Relaxed crystal structures

WN2 (P-6m2), relaxed in PBEsol:
{"group": "P-6m2", "cell": {"a": 2.896, "c": 3.889}, "sites": [["W", "1a", 0, 0, 0], ["N", "2h", "1/3", "2/3", 0.3188]]}

ReN2 (P-6m2), relaxed in r2SCAN:
{"group": "P-6m2", "cell": {"a": 2.903, "c": 3.87}, "sites": [["Re", "1a", 0, 0, 0], ["N", "2h", "1/3", "2/3", 0.3245]]}

TaN2 (P-6m2), relaxed in r2SCAN:
{"group": "P-6m2", "cell": {"a": 3.096, "c": 3.792}, "sites": [["Ta", "1a", 0, 0, 0], ["N", "2h", "1/3", "2/3", 0.3138]]}

SiN2 (I-4m2), relaxed in r2SCAN:
{"group": "I-4m2", "cell": {"a": 2.915, "c": 6.727}, "sites": [["Si", "2a", 0, 0, 0], ["N", "4f", 0, 0.5, 0.1422]]}

MoN2 (R3m), relaxed in r2SCAN:
{"group": "R3m", "cell": {"a": 2.976, "c": 14.654}, "sites": [["Mo", "3a", 0, 0, 0], ["N", "3a", 0, 0, 0.4084], ["N", "3a", 0, 0, 0.2583]]}

MoN2 (Fd-3m), relaxed in r2SCAN:
{"group": "Fd-3m", "origin": 2, "cell": {"a": 8.488}, "sites": [["Mo", "8a", 0.125, 0.125, 0.125], ["N", "16c", 0, 0, 0]]}
